Relaxed structures from a DFT study of Al on Ru's site paired with one Ru vacancy in Ru2Al3 (I4/mmm)

They can include metastable forms and reference structures, such as a clean host or a free molecule. Learned potentials proposed many of the starting structures, and made any amorphous part.

A periodic cell (Al76Ru48), relaxed in r2SCAN:
124
Lattice="-7.6927 -7.6927 -7.143 -7.6927 7.6927 -7.143 7.6927 -7.6927 -7.143" pbc="T T T"
Ru -9.208 -6.157 -19.92
Al -7.656 -7.691 -18.674
Al -4.636 -4.577 -18.523
Al -6.107 -9.188 -17.057
Al -12.299 -3.074 -17.067
Al -9.242 -3.074 -17.067
Al -6.13 -6.169 -17.035
Al -6.153 -3.06 -17.044
Al -3.078 -3.072 -17.015
Al -3.077 -9.236 -16.934
Ru -7.686 -7.692 -15.816
Ru -4.577 -7.664 -15.784
Ru -7.681 -4.637 -15.837
Ru -4.598 -4.629 -15.814
Ru -10.77 -1.549 -15.637
Al -9.106 -3.203 -14.36
Al -3.078 -9.255 -14.261
Al -6.135 -9.208 -14.3
Al -0.02 -9.208 -14.3
Al -9.218 -6.159 -14.304
Al -6.156 -6.156 -14.284
Al -3.077 -6.125 -14.327
Al -6.138 -3.103 -14.305
Al -3.078 -3.075 -14.283
Al -10.77 -1.679 -12.943
Ru -1.53 -10.779 -12.772
Ru 1.545 -10.777 -12.762
Ru -4.612 -7.695 -12.766
Ru -1.543 -7.695 -12.765
Ru 1.545 -7.696 -12.778
Ru -7.689 -4.618 -12.777
Ru -4.625 -4.603 -12.76
Ru -1.53 -4.603 -12.76
Ru 1.534 -4.618 -12.777
Ru -10.77 -4.537 -12.776
Ru -4.64 -1.533 -12.784
Ru -1.515 -1.533 -12.784
Ru -4.64 1.536 -12.777
Ru -13.716 -1.519 -12.749
Ru -7.825 -1.519 -12.749
Ru -13.716 1.536 -12.747
Ru -7.825 1.536 -12.747
Al -3.078 -9.242 -11.554
Al -3.078 -6.145 -11.561
Al 0.018 -12.319 -11.505
Al -6.154 -9.227 -11.516
Al -0.001 -9.227 -11.515
Al -6.147 -6.168 -11.517
Al -0.008 -6.168 -11.517
Al -6.182 -3.052 -11.512
Al -3.078 -3.062 -11.523
Al 0.026 -3.053 -11.512
Al -6.192 0.001 -11.531
Al -3.078 -0.001 -11.538
Al -9.171 -3.158 -11.438
Al 3.015 -3.158 -11.438
Al -12.202 0.067 -11.385
Al -9.339 0.067 -11.385
Al -9.212 3.116 -11.38
Al -4.579 -7.694 -9.91
Al -1.577 -7.694 -9.91
Al 1.553 -7.693 -9.928
Al 4.615 -7.693 -9.915
Al -7.679 -4.65 -9.908
Al -4.609 -4.612 -9.938
Al -1.547 -4.612 -9.938
Al 1.524 -4.65 -9.908
Al 4.615 -4.634 -9.896
Al -7.741 -1.496 -9.914
Al -4.618 -1.523 -9.936
Al -1.537 -1.523 -9.936
Al -7.718 1.524 -9.892
Al -4.617 1.525 -9.936
Al -1.538 1.525 -9.936
Al -7.695 4.633 -9.902
Ru 0.004 -9.238 -8.667
Ru 3.077 -9.221 -8.651
Ru 3.076 -6.157 -8.65
Ru -6.155 -6.149 -8.669
Ru -0.001 -6.149 -8.669
Ru -9.229 -3.091 -8.663
Ru -3.078 -3.07 -8.662
Ru 3.073 -3.091 -8.663
Ru -6.183 -3.048 -8.702
Ru 0.028 -3.048 -8.702
Ru -6.162 0 -8.673
Ru -3.078 0 -8.661
Ru -9.25 3.064 -8.671
Ru -6.167 3.056 -8.694
Ru -3.078 3.074 -8.659
Ru -9.271 0.029 -8.64
Ru -3.078 -6.137 -8.51
Al -4.759 -7.693 -7.236
Al -1.396 -7.693 -7.236
Al -4.756 -4.475 -7.231
Al -1.4 -4.475 -7.231
Al -4.633 -1.542 -7.157
Al -1.522 -1.542 -7.157
Al -4.63 1.533 -7.161
Al -4.742 4.489 -7.217
Al -7.71 4.59 -7.162
Al -7.68 -7.692 -7.147
Al 1.524 -7.693 -7.147
Al 4.615 -7.689 -7.149
Al -7.681 -4.613 -7.139
Al 1.525 -4.613 -7.139
Al 4.615 -4.618 -7.139
Al -7.692 1.537 -7.142
Al -3.078 -5.99 -5.892
Ru -3.078 -0.009 -5.66
Ru -3.078 -3.2 -5.621
Ru -0.007 -3.084 -5.619
Ru 3.068 -3.086 -5.629
Ru -0.007 -0.004 -5.636
Al 1.519 -4.626 -4.362
Al 4.615 -4.622 -4.378
Al -4.598 -1.548 -4.386
Al -1.557 -1.548 -4.386
Al -4.602 1.537 -4.39
Al -1.553 1.537 -4.39
Al -0.016 0 -2.785
Ru -1.539 -1.529 -1.508
Ru 1.534 -1.545 -1.524
Ru -1.538 1.536 -1.507

A periodic cell (Al76Ru48), relaxed in r2SCAN:
124
Lattice="-7.6927 -7.6927 -7.143 -7.6927 7.6927 -7.143 7.6927 -7.6927 -7.143" pbc="T T T"
Ru -6.088 -9.218 -19.92
Ru -9.198 -6.158 -19.903
Al -4.766 -7.544 -18.656
Al -7.594 -7.607 -18.62
Al -7.601 -4.709 -18.592
Al -4.702 -4.715 -18.62
Al -3.022 -6.124 -17.087
Al -12.287 -3.067 -17.06
Al -9.214 -3.095 -17.07
Al -3.115 -3.122 -17.061
Al -3.15 -9.16 -16.966
Al -6.134 -3.098 -17.039
Ru -4.626 -10.754 -15.786
Ru -7.593 -7.681 -15.778
Al -4.956 -7.354 -15.841
Ru -7.653 -4.657 -15.825
Ru -4.629 -4.717 -15.778
Ru -10.762 -1.548 -15.644
Al -9.108 -3.201 -14.368
Al -3.05 -12.321 -14.267
Al -0.034 -12.276 -14.306
Al 0.012 -9.259 -14.267
Al -9.229 -6.144 -14.279
Al -6.166 -3.081 -14.279
Al -3.078 -3.103 -14.294
Al -3.019 -9.291 -14.248
Al -2.997 -6.074 -14.246
Al -6.305 -6.005 -14.164
Ru -4.63 -7.68 -12.913
Al -10.797 -1.512 -12.935
Ru -4.612 -10.77 -12.787
Ru 1.541 -10.804 -12.76
Ru -1.539 -7.698 -12.787
Ru 1.543 -7.698 -12.774
Ru -4.617 -4.604 -12.751
Ru -1.528 -4.604 -12.755
Ru 1.544 -4.612 -12.771
Ru -10.773 -4.537 -12.773
Ru -7.773 -1.537 -12.773
Ru -4.615 -1.538 -12.789
Ru -1.503 -1.519 -12.763
Ru -10.784 1.471 -12.777
Ru -7.698 1.532 -12.771
Ru -4.612 1.533 -12.774
Ru -1.516 -10.794 -12.732
Ru -7.732 -4.578 -12.71
Al -3.08 -9.229 -11.573
Al -6.141 -9.227 -11.525
Al 0.015 -9.24 -11.506
Al -6.147 -6.163 -11.485
Al -3.082 -6.169 -11.525
Al 0.001 -6.166 -11.509
Al 0 -3.077 -11.528
Al -6.157 -3.045 -11.503
Al -3.058 -3.045 -11.513
Al -9.201 0.031 -11.467
Al -6.156 -0.014 -11.526
Al -3.063 -0.001 -11.522
Al -9.243 -3.066 -11.432
Al -4.589 -7.721 -9.899
Al -1.55 -7.715 -9.917
Al 1.554 -7.701 -9.92
Al 4.604 -7.702 -9.908
Al -7.703 -4.606 -9.931
Al -4.601 -4.593 -9.945
Al -1.542 -4.613 -9.932
Al 1.539 -4.63 -9.913
Al 4.598 -4.616 -9.894
Al 1.507 -1.595 -9.944
Al -7.694 -1.522 -9.894
Al -4.608 -1.528 -9.908
Al -1.495 -1.502 -9.917
Al -7.68 1.537 -9.914
Al -4.608 1.522 -9.92
Al -1.519 1.517 -9.896
Al -7.697 4.618 -9.932
Ru -6.162 -6.148 -8.752
Ru -6.151 -9.232 -8.668
Ru 0.005 -9.232 -8.658
Ru -3.077 -6.159 -8.668
Ru 0.012 -6.148 -8.687
Ru -9.258 -3.052 -8.668
Ru -6.159 -3.072 -8.672
Ru -3.063 -3.066 -8.664
Ru 0.007 -3.086 -8.66
Ru -9.224 3.068 -8.66
Ru -6.161 3.064 -8.687
Ru -3.077 3.071 -8.658
Ru 3.076 -9.245 -8.643
Ru 3.076 -6.158 -8.647
Ru -9.248 0.009 -8.643
Ru -6.152 0 -8.647
Ru -3.065 -0.001 -8.643
Al -4.706 -7.604 -7.239
Al -1.44 -7.587 -7.205
Al -4.602 -4.588 -7.175
Al -1.537 -4.615 -7.154
Al -1.514 -1.539 -7.151
Al -4.722 4.516 -7.205
Al -7.695 4.613 -7.154
Al 1.532 -7.688 -7.148
Al 4.64 -7.685 -7.139
Al 1.524 -4.627 -7.133
Al -4.624 -1.564 -7.139
Al 1.456 -1.62 -7.103
Al -4.622 1.544 -7.148
Al -7.682 1.552 -7.134
Ru -6.166 -6.144 -5.821
Ru -3.097 -3.114 -5.62
Ru -0.013 -3.089 -5.612
Ru -3.079 -0.001 -5.646
Ru -0.013 0.001 -5.608
Al -1.54 -4.617 -4.385
Al 1.55 -4.618 -4.366
Al 4.623 -4.632 -4.363
Al -4.616 -1.554 -4.378
Al -1.571 -1.559 -4.37
Al -4.603 1.539 -4.383
Al -1.572 1.541 -4.36
Al -4.647 4.584 -4.324
Al -0.024 -0.016 -2.802
Ru -1.551 -1.554 -1.521
Ru -1.545 1.543 -1.529
Al -0.029 -0.015 -0.032

A periodic cell (Al76Ru48), relaxed in r2SCAN:
124
Lattice="-7.6927 -7.6927 -7.143 -7.6927 7.6927 -7.143 7.6927 -7.6927 -7.143" pbc="T T T"
Ru -6.097 -9.191 -19.909
Ru -9.214 -6.152 -19.928
Al -7.698 -7.673 -18.693
Al -6.199 -9.185 -17.154
Al -6.038 -6.263 -17.132
Al -12.303 -3.079 -17.072
Al -9.229 -3.092 -17.084
Al -3.075 -12.294 -17.028
Al -3.105 -6.055 -17.013
Al -3.093 -3.064 -17.046
Al -6.17 -3.031 -17.05
Ru -4.558 -10.591 -15.872
Ru -7.641 -4.669 -15.859
Ru -1.722 -7.751 -15.846
Ru -7.657 -7.685 -15.809
Ru -4.643 -4.607 -15.783
Al -4.416 -7.905 -15.683
Ru -10.763 -1.556 -15.651
Al -9.093 -3.223 -14.373
Al -3.068 -12.304 -14.287
Al -0.009 -9.244 -14.283
Al -0.018 -6.156 -14.29
Al -9.221 -6.139 -14.292
Al -6.206 -6.107 -14.269
Al -6.183 -3.069 -14.273
Al -3.069 -3.066 -14.281
Al -2.911 -9.414 -14.215
Al -3.001 -6.042 -14.248
Al -10.739 -1.655 -12.999
Ru -4.595 -7.713 -12.943
Ru 1.529 -10.764 -12.774
Ru -1.538 -7.693 -12.79
Ru 1.544 -7.682 -12.779
Ru -4.618 -4.618 -12.784
Ru -1.526 -4.604 -12.758
Ru -10.764 -4.495 -12.765
Ru -7.822 -1.552 -12.752
Ru -4.643 -1.538 -12.782
Ru -1.537 -1.536 -12.786
Ru -4.646 1.532 -12.79
Ru -1.504 -10.81 -12.709
Ru -7.694 -4.617 -12.75
Ru 1.56 -4.587 -12.746
Ru -13.694 1.474 -12.723
Ru -7.83 1.507 -12.741
Al -3.093 -6.17 -11.57
Al 0.058 -12.366 -11.495
Al -6.126 -9.209 -11.528
Al -3.082 -9.23 -11.548
Al -0.001 -9.204 -11.503
Al -6.121 -6.19 -11.532
Al 0.01 -6.149 -11.506
Al -6.161 -3.074 -11.501
Al -3.085 -3.071 -11.516
Al 0.001 -3.066 -11.523
Al -6.202 -0.012 -11.527
Al -3.086 0.001 -11.539
Al 2.985 -12.213 -11.448
Al -9.208 -3.12 -11.375
Al -12.277 -3.005 -11.417
Al -9.31 -0.103 -11.37
Ru -11.831 -0.25 -11.134
Al -4.571 -7.7 -9.857
Al -1.573 -7.68 -9.906
Al 1.559 -7.676 -9.926
Al 4.612 -7.685 -9.915
Al -7.668 -4.658 -9.912
Al -4.597 -4.636 -9.914
Al -1.557 -4.626 -9.924
Al 1.573 -4.584 -9.928
Al -7.715 -1.554 -9.879
Al -4.622 -1.527 -9.925
Al -1.544 -1.52 -9.933
Al -7.753 1.49 -9.91
Al -4.63 1.513 -9.926
Al -1.545 1.52 -9.928
Al -7.673 4.645 -9.917
Ru 0.003 -9.233 -8.672
Ru -6.146 -6.166 -8.653
Ru 0.019 -6.129 -8.673
Ru -6.153 -3.07 -8.685
Ru -3.072 -3.079 -8.653
Ru 0.026 -3.042 -8.704
Ru -6.196 -0.006 -8.656
Ru -3.086 -0.002 -8.651
Ru -6.186 3.044 -8.695
Ru -9.242 3.079 -8.67
Ru -3.08 3.065 -8.664
Ru 3.074 -9.211 -8.646
Ru 3.082 -6.123 -8.649
Ru -9.204 -3.116 -8.65
Ru -3.076 -6.158 -8.472
Al -4.75 -7.73 -7.201
Al -1.376 -7.686 -7.241
Al 4.623 -7.691 -7.151
Al 1.55 -4.579 -7.169
Al -4.726 -4.513 -7.194
Al -1.436 -4.516 -7.2
Al -4.63 -1.547 -7.153
Al -1.53 -1.549 -7.155
Al -4.747 4.499 -7.211
Al 1.517 -7.686 -7.142
Al -7.682 -4.619 -7.147
Al 1.442 -1.623 -7.115
Al -4.635 1.551 -7.147
Al -7.682 4.617 -7.139
Al -3.147 -6.141 -5.715
Ru -3.075 0.002 -5.663
Ru -3.086 -3.164 -5.613
Ru -0.004 -3.092 -5.623
Ru 3.077 -3.09 -5.641
Ru 0.002 -0.004 -5.646
Al 1.517 -4.647 -4.367
Al 4.6 -4.641 -4.367
Al -4.607 -1.529 -4.388
Al -1.553 -1.538 -4.38
Al -1.557 1.543 -4.381
Al -4.589 1.559 -4.388
Al -1.472 -4.539 -4.306
Al -0.007 -0.001 -2.792
Ru 1.535 -1.55 -1.529
Ru -1.543 -1.545 -1.525
Ru -1.538 1.524 -1.516
Al -0.003 -0.006 -0.013

A periodic cell (Al76Ru48), relaxed in r2SCAN:
124
Lattice="-7.6927 -7.6927 -7.143 -7.6927 7.6927 -7.143 7.6927 -7.6927 -7.143" pbc="T T T"
Ru -9.212 -6.151 -19.943
Al -7.656 -7.693 -18.716
Al -3.053 -12.265 -17.064
Al -6.076 -9.119 -17.11
Al -3.255 -9.085 -17.084
Al -6.075 -6.267 -17.11
Al -3.254 -6.301 -17.084
Al -12.288 -3.082 -17.067
Al -9.238 -3.072 -17.05
Al -3.053 -3.121 -17.063
Al -6.184 -3.043 -17.054
Ru -4.62 -10.734 -15.831
Ru -7.664 -7.693 -15.793
Ru -4.62 -4.652 -15.832
Ru -7.672 -4.644 -15.846
Ru -4.626 -7.693 -15.552
Al -1.545 -7.693 -15.611
Ru -10.786 -1.544 -15.618
Al -3.081 -12.286 -14.301
Al -9.211 -6.139 -14.291
Al -6.204 -6.097 -14.25
Al -9.141 -3.155 -14.327
Al -6.149 -3.095 -14.299
Al -3.081 -3.1 -14.301
Al -3.174 -9.356 -14.213
Al -3.174 -6.03 -14.213
Ru -1.555 -7.693 -12.931
Ru -1.533 -10.771 -12.781
Ru 1.537 -10.764 -12.756
Ru 1.536 -7.693 -12.77
Ru -7.713 -4.583 -12.75
Ru -1.532 -4.615 -12.781
Ru 1.537 -4.622 -12.756
Ru -10.765 -4.514 -12.757
Ru -13.742 -1.534 -12.785
Ru -7.675 -1.503 -12.802
Ru -4.597 -1.545 -12.803
Ru -1.519 -1.542 -12.8
Al -10.968 -1.448 -12.818
Al -10.967 1.447 -12.818
Ru -13.742 1.533 -12.785
Ru -7.676 1.502 -12.802
Ru -4.598 1.544 -12.803
Ru -4.614 -7.693 -12.701
Ru -4.627 -4.6 -12.739
Al -6.104 0 -11.563
Al -3.062 0 -11.55
Al -3.059 -12.322 -11.515
Al 0.023 -12.341 -11.501
Al -3.054 -9.231 -11.536
Al -0.036 -9.2 -11.512
Al -3.053 -6.155 -11.536
Al -0.036 -6.186 -11.512
Al -6.175 -6.145 -11.479
Al -6.144 -3.059 -11.52
Al -3.059 -3.064 -11.515
Al -9.227 -2.985 -11.485
Al 0.023 -3.045 -11.501
Al -9.226 2.985 -11.485
Al 2.981 -12.226 -11.449
Al 2.98 -3.161 -11.449
Ru -9.411 -0.002 -11.365
Al -7.657 -1.493 -10.006
Al -7.658 1.492 -10.006
Al -4.588 -7.693 -9.925
Al 1.546 -7.693 -9.934
Al 4.629 -7.693 -9.92
Al 1.508 -4.65 -9.91
Al -7.734 -4.574 -9.938
Al -4.595 -4.611 -9.924
Al -1.545 -4.622 -9.907
Al -4.598 -1.521 -9.92
Al -1.528 -1.512 -9.923
Al -4.598 1.52 -9.92
Al -1.528 1.512 -9.923
Al -7.734 4.574 -9.938
Al -1.586 -7.693 -9.822
Ru 0 -9.232 -8.652
Ru 3.093 -9.244 -8.681
Ru 0 -6.154 -8.651
Ru -9.236 -6.126 -8.662
Ru -6.184 -6.127 -8.708
Ru 3.093 -6.142 -8.681
Ru -3.075 -3.073 -8.65
Ru -6.184 -3.039 -8.704
Ru 0.021 -3.049 -8.703
Ru -9.252 -2.926 -8.692
Ru -6.194 0 -8.656
Ru -9.252 2.926 -8.691
Ru -6.184 3.038 -8.704
Ru -3.075 3.072 -8.651
Ru -3.072 0 -8.64
Ru -3.093 -6.149 -8.475
Al -4.845 -7.693 -7.281
Al -1.424 -7.693 -7.152
Al 1.583 -7.693 -7.181
Al 4.619 -7.693 -7.164
Al 1.543 -4.599 -7.156
Al -4.734 -4.502 -7.202
Al -1.448 -4.539 -7.184
Al -4.734 4.501 -7.203
Al -7.671 -4.613 -7.142
Al -7.589 -1.622 -7.096
Al -4.62 -1.551 -7.142
Al -1.518 -1.554 -7.148
Al 1.489 -1.596 -7.107
Al -7.59 1.622 -7.096
Al -4.62 1.55 -7.142
Al -7.671 4.612 -7.142
Ru -3.081 0 -5.655
Ru -3.073 -3.179 -5.614
Ru -0.02 -3.109 -5.608
Ru 3.065 -3.093 -5.596
Ru -0.012 0 -5.622
Al 1.548 -4.634 -4.377
Al -1.561 -1.552 -4.386
Al -4.592 -1.546 -4.368
Al -4.592 1.546 -4.368
Al -1.561 1.552 -4.386
Al 1.518 -1.548 -4.336
Al -0.037 0 -2.796
Ru 1.508 -1.566 -1.565
Ru -1.543 -1.567 -1.519
Al 0.001 0 -0.022

A periodic cell (Al76Ru48), relaxed in r2SCAN:
124
Lattice="-7.6927 -7.6927 -7.143 -7.6927 7.6927 -7.143 7.6927 -7.6927 -7.143" pbc="T T T"
Ru -9.194 -6.16 -19.911
Al -7.629 -7.683 -18.665
Al -7.621 -4.677 -18.623
Ru -3.353 -6.414 -17.276
Al -9.21 -3.104 -17.089
Al -6.124 -9.192 -16.991
Al -5.966 -6.294 -16.954
Al -6.149 -3.041 -17.043
Al -3.07 -3.039 -17.032
Al -3.248 -8.997 -16.804
Ru -7.625 -4.672 -15.855
Ru -4.617 -10.749 -15.785
Ru -7.661 -7.69 -15.79
Ru -4.571 -4.587 -15.777
Ru -10.76 -1.565 -15.696
Al -9.066 -3.24 -14.402
Al -3.058 -12.307 -14.275
Al 0.002 -9.246 -14.274
Al -9.218 -6.144 -14.295
Al -3.079 -6.131 -14.311
Al 0.008 -6.125 -14.27
Al -6.167 -3.075 -14.279
Al -3.053 -3.068 -14.272
Al -3.026 -9.287 -14.203
Al -6.18 -6.117 -14.241
Al -10.712 -1.747 -13.067
Ru 1.545 -10.782 -12.763
Ru -7.692 -7.69 -12.776
Ru -4.619 -7.704 -12.778
Ru -1.545 -7.695 -12.78
Ru 1.545 -7.689 -12.771
Ru -7.707 -4.603 -12.752
Ru -4.627 -4.608 -12.784
Ru -1.532 -4.603 -12.766
Ru 1.542 -4.602 -12.764
Ru -10.772 -4.5 -12.776
Ru -13.789 -1.55 -12.815
Ru -7.825 -1.529 -12.76
Ru -4.638 -1.534 -12.776
Ru -1.513 -1.53 -12.77
Ru -13.732 1.54 -12.832
Ru -7.789 1.539 -12.773
Ru -4.628 1.534 -12.783
Ru -1.512 -10.8 -12.743
Al -3.074 -6.139 -11.563
Al -12.309 -0.081 -11.64
Al -3.057 -9.249 -11.527
Al 0.001 -9.219 -11.509
Al -0.008 -6.159 -11.51
Al -6.154 -6.149 -11.502
Al -6.174 -3.059 -11.504
Al -3.077 -3.066 -11.517
Al 0.014 -3.06 -11.501
Al -6.188 0 -11.54
Al -3.074 0.001 -11.534
Al 3.045 -12.231 -11.426
Al -9.21 -3.109 -11.399
Al 3.027 -3.097 -11.438
Al -9.269 0.029 -11.45
Al -9.275 3.051 -11.373
Al -4.588 -7.7 -9.927
Al -1.566 -7.687 -9.92
Al 1.557 -7.689 -9.929
Al 4.61 -7.686 -9.909
Al -7.698 -4.625 -9.911
Al -4.605 -4.611 -9.939
Al -1.549 -4.614 -9.931
Al 1.537 -4.631 -9.912
Al 4.598 -4.618 -9.89
Al -7.717 -1.499 -9.898
Al -4.62 -1.52 -9.934
Al -1.529 -1.515 -9.933
Al -7.693 1.53 -9.911
Al -4.617 1.514 -9.931
Al -1.529 1.508 -9.931
Al -7.721 4.607 -9.921
Al -4.606 4.607 -9.943
Ru 0.005 -9.239 -8.672
Ru -9.234 -6.144 -8.653
Ru -6.155 -6.147 -8.694
Ru 0.003 -6.144 -8.677
Ru -6.182 -3.05 -8.698
Ru -3.077 -3.07 -8.669
Ru 0.02 -3.053 -8.686
Ru -9.272 -3.03 -8.69
Ru -6.16 -0.001 -8.65
Ru -3.077 -0.003 -8.652
Ru -9.275 3.042 -8.684
Ru -6.171 3.051 -8.697
Ru -3.068 3.063 -8.672
Ru 3.075 -9.215 -8.633
Ru 3.075 -6.151 -8.646
Ru -9.22 0.063 -8.596
Ru -3.082 -6.146 -8.525
Al -4.745 -7.721 -7.278
Al -7.694 -7.687 -7.164
Al -1.402 -7.678 -7.248
Al -7.701 -4.596 -7.156
Al -4.733 -4.471 -7.235
Al -1.423 -4.496 -7.215
Al -4.631 -1.543 -7.155
Al -4.627 1.546 -7.154
Al -4.751 4.483 -7.244
Al -7.719 4.587 -7.168
Al 1.522 -7.688 -7.148
Al 4.628 -7.686 -7.141
Al 1.523 -4.608 -7.137
Al 1.499 -1.578 -7.108
Al -1.522 -1.548 -7.15
Al -3.104 -5.999 -5.82
Ru -3.077 0.01 -5.664
Ru -3.072 -3.157 -5.641
Ru -0.028 -3.103 -5.598
Ru 3.074 -3.081 -5.623
Al 1.527 -4.631 -4.367
Al 4.618 -4.638 -4.37
Al 1.52 -1.552 -4.358
Al -4.597 -1.537 -4.393
Al -1.556 -1.534 -4.385
Al -1.563 1.547 -4.381
Al -4.597 1.55 -4.389
Al -0.019 0.003 -2.794
Ru 1.528 -1.556 -1.55
Ru -1.54 -1.528 -1.508

A periodic cell (Al76Ru48), relaxed in r2SCAN:
124
Lattice="-7.6927 -7.6927 -7.143 -7.6927 7.6927 -7.143 7.6927 -7.6927 -7.143" pbc="T T T"
Ru -9.217 -6.153 -19.925
Al -7.642 -7.68 -18.707
Al -6.076 -9.198 -17.17
Al -6.111 -6.191 -17.176
Al -3.106 -6.236 -17.065
Al -12.297 -3.079 -17.071
Al -9.248 -3.07 -17.065
Al -6.164 -3.052 -17.044
Al -3.093 -3.075 -17.041
Ru -4.588 -10.711 -15.791
Ru -7.57 -7.693 -15.82
Ru -1.613 -7.741 -15.772
Ru -4.618 -4.701 -15.827
Ru -7.667 -4.64 -15.84
Al -4.601 -7.755 -15.567
Ru -10.783 -1.539 -15.639
Al -3.064 -12.293 -14.284
Al -0.009 -9.242 -14.283
Al -9.202 -6.151 -14.298
Al -0.009 -6.152 -14.28
Al -9.139 -3.172 -14.335
Al -6.159 -3.094 -14.285
Al -3.059 -3.084 -14.283
Al -6.159 -0.004 -14.284
Al -3.062 -0.004 -14.28
Al -2.988 -9.346 -14.229
Al -2.971 -6.054 -14.239
Al -6.257 -6.047 -14.229
Al -10.915 -1.566 -12.955
Ru -4.617 -7.696 -12.928
Ru -1.529 -10.782 -12.755
Ru 1.529 -10.745 -12.777
Ru -1.54 -7.688 -12.776
Ru 1.542 -7.686 -12.767
Ru -10.758 -4.571 -12.795
Ru -4.612 -4.614 -12.781
Ru 1.546 -4.617 -12.761
Ru -7.733 -1.547 -12.782
Ru -4.61 -1.538 -12.777
Ru -1.498 -1.534 -12.774
Ru -7.787 1.522 -12.761
Ru -4.631 1.532 -12.774
Ru -13.761 1.57 -12.786
Ru -7.726 -4.579 -12.728
Ru -1.517 -4.595 -12.749
Ru -13.661 -1.503 -12.713
Al -3.088 -6.168 -11.561
Al 0.013 -12.312 -11.514
Al 2.998 -12.217 -11.464
Al -6.134 -9.216 -11.51
Al -3.094 -9.22 -11.549
Al -0.01 -9.212 -11.499
Al -6.15 -6.157 -11.507
Al 0 -6.163 -11.496
Al -6.146 -3.068 -11.502
Al -3.067 -3.06 -11.509
Al 0.038 -3.058 -11.505
Al -9.192 -0.068 -11.452
Al -6.169 -0.001 -11.529
Al -3.063 0 -11.528
Al -9.31 -3.014 -11.411
Ru -11.211 -1.123 -10.478
Al -4.586 -7.685 -9.872
Al -1.578 -7.688 -9.898
Al 1.556 -7.691 -9.915
Al 4.612 -7.695 -9.897
Al -7.737 -4.584 -9.936
Al -4.592 -4.62 -9.921
Al -1.549 -4.62 -9.92
Al 1.55 -4.629 -9.887
Al 4.613 -4.648 -9.882
Al -7.678 -1.527 -9.904
Al -4.608 -1.52 -9.921
Al -1.51 -1.509 -9.928
Al -7.724 1.494 -9.894
Al -4.612 1.518 -9.921
Al -1.515 1.514 -9.927
Al -7.694 4.629 -9.916
Ru 0.001 -9.239 -8.668
Ru -6.176 -6.129 -8.702
Ru 0.004 -6.144 -8.66
Ru -6.174 -3.057 -8.691
Ru -3.071 -3.072 -8.656
Ru -9.322 -2.986 -8.748
Ru 0.031 -3.045 -8.703
Ru -9.259 3.05 -8.695
Ru -6.183 3.049 -8.692
Ru -3.073 3.069 -8.664
Ru 3.077 -9.243 -8.636
Ru 3.077 -6.157 -8.624
Ru -9.229 -6.149 -8.648
Ru -6.163 0.001 -8.642
Ru -3.056 -0.001 -8.646
Ru -3.083 -6.152 -8.479
Al -7.683 -7.694 -7.151
Al -4.83 -7.658 -7.244
Al -1.384 -7.706 -7.221
Al -7.701 -4.591 -7.157
Al -4.737 -4.49 -7.208
Al -1.441 -4.51 -7.199
Al -1.516 -1.547 -7.155
Al -4.738 4.474 -7.214
Al 1.536 -4.599 -7.142
Al 1.437 -1.664 -7.085
Al -4.628 -1.54 -7.149
Al -4.627 1.541 -7.149
Al -7.67 4.618 -7.133
Al -3.202 -6.138 -5.729
Ru -3.075 -0.009 -5.66
Ru -3.081 -3.147 -5.625
Ru -0.02 -3.1 -5.599
Ru 3.068 -3.092 -5.621
Ru -0.001 -0.005 -5.635
Al 1.526 -4.641 -4.35
Al 4.617 -4.632 -4.362
Al -4.604 -1.537 -4.38
Al -1.563 -1.54 -4.373
Al -4.597 1.535 -4.384
Al -1.557 1.531 -4.381
Al -1.511 -4.582 -4.301
Al -4.609 4.507 -4.301
Al -0.018 -0.004 -2.789
Ru -1.54 -1.545 -1.508
Ru 1.529 -1.548 -1.528
